Relaxed structures: FrLi3S2

Biaxial strain was applied to FrLi3S2 in the (10-10) plane. Positive strain is tensile. Indices refer to the conventional cell of the ordered crystal (P-3m1). The atoms and the rest of the lattice relaxed, so that the only stress is the imposed one.

FrLi3S2 (P-3m1), relaxed in PBEsol+SOC (VASP):
{"group": "P-3m1", "cell": {"a": 5.881, "c": 6.376}, "sites": [["Fr", "1a", 0, 0, 0], ["Li", "3f", 0, 0.5, 0.5], ["S", "2d", "1/3", "2/3", 0.274]]}

FrLi3S2 (P-3m1), relaxed in r2SCAN+D4+SOC (our DFT code):
{"group": "P-3m1", "cell": {"a": 5.948, "c": 6.431}, "sites": [["Fr", "1a", 0, 0, 0], ["Li", "3f", 0, 0.5, 0.5], ["S", "2d", "1/3", "2/3", 0.2801]]}

FrLi3S2 (P-3m1), -2% biaxial strain in the (10-10) plane, relaxed in r2SCAN (our DFT code):
{"group": "C2/m", "cell": {"a": 10.522, "b": 5.84, "c": 6.442, "beta": 90.09}, "sites": [["Fr", "2a", 0, 0, 0], ["Li", "2d", 0, 0.5, 0.5], ["Li", "4f", 0.25, 0.25, 0.5], ["S", "4i", 0.1638, 0.5, 0.719]]}

FrLi3S2 (P-3m1), -2% biaxial strain in the (10-10) plane, relaxed in PBEsol (our DFT code):
{"group": "C2/m", "cell": {"a": 10.361, "b": 5.752, "c": 6.344, "beta": 90.36}, "sites": [["Fr", "2a", 0, 0, 0], ["Li", "2d", 0, 0.5, 0.5], ["Li", "4f", 0.25, 0.25, 0.5], ["S", "4i", 0.1645, 0.5, 0.7261]]}

FrLi3S2 (P-3m1), -2% biaxial strain in the (10-10) plane, relaxed in r2SCAN+D4+SOC (our DFT code):
{"group": "C2/m", "cell": {"a": 10.495, "b": 5.827, "c": 6.309, "beta": 90.27}, "sites": [["Fr", "2a", 0, 0, 0], ["Li", "2d", 0, 0.5, 0.5], ["Li", "4f", 0.25, 0.25, 0.5], ["S", "4i", 0.1642, 0.5, 0.7235]]}

FrLi3S2 (P-3m1), -1% biaxial strain in the (10-10) plane, relaxed in r2SCAN (our DFT code):
{"group": "C2/m", "cell": {"a": 10.42, "b": 5.9, "c": 6.508, "beta": 90.18}, "sites": [["Fr", "2a", 0, 0, 0], ["Li", "2d", 0, 0.5, 0.5], ["Li", "4f", 0.25, 0.25, 0.5], ["S", "4i", 0.1656, 0.5, 0.7173]]}

FrLi3S2 (P-3m1), -1% biaxial strain in the (10-10) plane, relaxed in PBEsol (our DFT code):
{"group": "C2/m", "cell": {"a": 10.258, "b": 5.81, "c": 6.409, "beta": 90.2}, "sites": [["Fr", "2a", 0, 0, 0], ["Li", "2d", 0, 0.5, 0.5], ["Li", "4f", 0.25, 0.25, 0.5], ["S", "4i", 0.1656, 0.5, 0.7244]]}

FrLi3S2 (P-3m1), -1% biaxial strain in the (10-10) plane, relaxed in r2SCAN+D4+SOC (our DFT code):
{"group": "C2/m", "cell": {"a": 10.396, "b": 5.886, "c": 6.373, "beta": 90.22}, "sites": [["Fr", "2a", 0, 0, 0], ["Li", "2d", 0, 0.5, 0.5], ["Li", "4f", 0.25, 0.25, 0.5], ["S", "4i", 0.1656, 0.5, 0.7217]]}

FrLi3S2 (P-3m1), +1% biaxial strain in the (10-10) plane, relaxed in r2SCAN (our DFT code):
{"group": "C2/m", "cell": {"a": 10.231, "b": 6.019, "c": 6.639, "beta": 90.08}, "sites": [["Fr", "2a", 0, 0, 0], ["Li", "2d", 0, 0.5, 0.5], ["Li", "4f", 0.25, 0.25, 0.5], ["S", "4i", 0.168, 0.5, 0.2865]]}

FrLi3S2 (P-3m1), +1% biaxial strain in the (10-10) plane, relaxed in PBEsol (our DFT code):
{"group": "C2/m", "cell": {"a": 10.076, "b": 5.928, "c": 6.539, "beta": 90.14}, "sites": [["Fr", "2a", 0, 0, 0], ["Li", "2d", 0, 0.5, 0.5], ["Li", "4f", 0.25, 0.25, 0.5], ["S", "4i", 0.1678, 0.5, 0.2797]]}

FrLi3S2 (P-3m1), +1% biaxial strain in the (10-10) plane, relaxed in r2SCAN+D4+SOC (our DFT code):
{"group": "C2/m", "cell": {"a": 10.204, "b": 6.005, "c": 6.502, "beta": 90.14}, "sites": [["Fr", "2a", 0, 0, 0], ["Li", "2d", 0, 0.5, 0.5], ["Li", "4f", 0.25, 0.25, 0.5], ["S", "4i", 0.1679, 0.5, 0.2821]]}

FrLi3S2 (P-3m1), +2% biaxial strain in the (10-10) plane, relaxed in r2SCAN (our DFT code):
{"group": "C2/m", "cell": {"a": 10.137, "b": 6.078, "c": 6.705, "beta": 90.26}, "sites": [["Fr", "2a", 0, 0, 0], ["Li", "2d", 0, 0.5, 0.5], ["Li", "4f", 0.25, 0.25, 0.5], ["S", "4i", 0.1692, 0.5, 0.2885]]}

FrLi3S2 (P-3m1), +2% biaxial strain in the (10-10) plane, relaxed in PBEsol (our DFT code):
{"group": "C2/m", "cell": {"a": 9.99, "b": 5.986, "c": 6.603, "beta": 90.16}, "sites": [["Fr", "2a", 0, 0, 0], ["Li", "2d", 0, 0.5, 0.5], ["Li", "4f", 0.25, 0.25, 0.5], ["S", "4i", 0.1693, 0.5, 0.2818]]}

FrLi3S2 (P-3m1), +2% biaxial strain in the (10-10) plane, relaxed in PBEsol+SOC (VASP):
{"group": "C2/m", "cell": {"a": 9.991, "b": 5.99, "c": 6.518, "beta": 90.3}, "sites": [["Fr", "2a", 0, 0, 0], ["Li", "2d", 0, 0.5, 0.5], ["Li", "4f", 0.25, 0.25, 0.5], ["S", "4i", 0.169, 0.5, 0.2783]]}

FrLi3S2 (P-3m1), +2% biaxial strain in the (10-10) plane, relaxed in r2SCAN+D4+SOC (our DFT code):
{"group": "C2/m", "cell": {"a": 10.112, "b": 6.065, "c": 6.566, "beta": 90.34}, "sites": [["Fr", "2a", 0, 0, 0], ["Li", "2d", 0, 0.5, 0.5], ["Li", "4f", 0.25, 0.25, 0.5], ["S", "4i", 0.169, 0.5, 0.2841]]}

FrLi3S2 (P-3m1), +2% biaxial strain in the (10-10) plane, other dimensions held, relaxed in r2SCAN (our DFT code):
{"group": "C2/m", "cell": {"a": 10.322, "b": 6.078, "c": 6.705, "beta": 90.0}, "sites": [["Fr", "2a", 0, 0, 0], ["Li", "2d", 0, 0.5, 0.5], ["Li", "4f", 0.25, 0.25, 0.5], ["S", "4i", 0.1684, 0.5, 0.2904]]}

FrLi3S2 (P-3m1), +2% biaxial strain in the (10-10) plane, other dimensions held, relaxed in PBEsol (our DFT code):
{"group": "C2/m", "cell": {"a": 10.165, "b": 5.986, "c": 6.603, "beta": 90.0}, "sites": [["Fr", "2a", 0, 0, 0], ["Li", "2d", 0, 0.5, 0.5], ["Li", "4f", 0.25, 0.25, 0.5], ["S", "4i", 0.1682, 0.5, 0.2837]]}

FrLi3S2 (P-3m1), +2% biaxial strain in the (10-10) plane, other dimensions held, relaxed in r2SCAN+D4+SOC (our DFT code):
{"group": "C2/m", "cell": {"a": 10.298, "b": 6.065, "c": 6.566, "beta": 90.0}, "sites": [["Fr", "2a", 0, 0, 0], ["Li", "2d", 0, 0.5, 0.5], ["Li", "4f", 0.25, 0.25, 0.5], ["S", "4i", 0.1683, 0.5, 0.2861]]}
